Relaxed crystal structures

Rb2SiI6 (Fm-3m), relaxed in r2SCAN+rVV10:
{"group": "Fm-3m", "cell": {"a": 11.202}, "sites": [["Rb", "8c", 0.25, 0.25, 0.25], ["Si", "4a", 0, 0, 0], ["I", "24e", 0.2391, 0, 0]]}
